Relaxed crystal structures

Sr2Bi2Se5 (P-3m1), relaxed in r2SCAN+rVV10:
{"group": "P-3m1", "cell": {"a": 4.27, "c": 16.909}, "sites": [["Sr", "2d", "1/3", "2/3", 0.1094], ["Bi", "2c", 0, 0, 0.3316], ["Se", "1a", 0, 0, 0], ["Se", "2d", "1/3", "2/3", 0.4189], ["Se", "2d", "1/3", "2/3", 0.7819]]}

Sr2Bi2Se5 (Pnma), relaxed in r2SCAN+rVV10:
{"group": "Pnma", "cell": {"a": 22.044, "b": 4.258, "c": 11.254}, "sites": [["Sr", "4c", 0.5951, 0.75, 0.5019], ["Sr", "4c", 0.713, 0.75, 0.182], ["Bi", "4c", 0.5301, 0.25, 0.1911], ["Bi", "4c", 0.6355, 0.25, 0.8733], ["Se", "4c", 0.6339, 0.25, 0.32], ["Se", "4c", 0.7409, 0.25, 0.9831], ["Se", "4c", 0.4777, 0.75, 0.3449], ["Se", "4c", 0.579, 0.75, 0.0389], ["Se", "4c", 0.6754, 0.75, 0.7245]]}
